Relaxed surfaces of Ca3Zn2S5 (Pnma)

Miller indices refer to the conventional cell with roughly a = 32.3 Å, b = 4.0 Å, c = 6.9 Å. A slab's termination, or an adsorbate's site, needn't be the most stable one. Unless it was free, the lattice is the bulk crystal's, which may come from another functional.

A (100) slab (12 Ca, 20 S and 8 Zn atoms), relaxed in r2SCAN with the first 26 atoms held:
40
Lattice="3.9306 0 0 0 6.9319 0 0 0 45.6533" pbc="T T F"
Ca 2.948 0.548 12.939
Ca 0.983 4.086 12.981
S 2.948 2.887 14.622
S 0.983 6.37 14.624
Ca 0.983 1.743 16.276
Ca 2.948 5.189 16.292
S 2.948 0.562 17.944
S 0.983 4.045 17.946
Ca 2.948 2.846 19.587
Ca 0.983 6.384 19.629
S 2.948 5.113 21.22
S 0.983 1.799 21.273
Zn 0.983 4.073 22.069
Zn 0.983 1.341 23.584
S 2.948 0.259 24.306
S 0.983 3.725 24.336
Zn 2.948 4.807 25.058
Zn 2.948 0.607 26.574
S 0.983 1.647 27.422
S 2.948 5.265 27.369
Ca 2.948 2.918 29.013
Ca 0.983 6.312 29.056
S 2.948 0.579 30.696
S 0.983 4.028 30.699
Ca 0.983 1.723 32.35
Ca 2.948 5.209 32.366
S 0.983 6.372 8.048
S 2.948 2.951 8.246
Zn 0.983 1.666 8.354
Zn 2.948 5.559 8.92
Zn 2.948 2.947 10.534
S 0.983 1.812 11.331
S 2.948 5.148 11.305
S 2.948 2.93 34.012
S 0.983 6.323 34.028
Ca 2.948 0.666 35.616
Ca 0.983 3.972 35.745
S 0.983 1.698 37.272
S 2.948 5.306 37.486
Zn 0.983 6.501 37.819
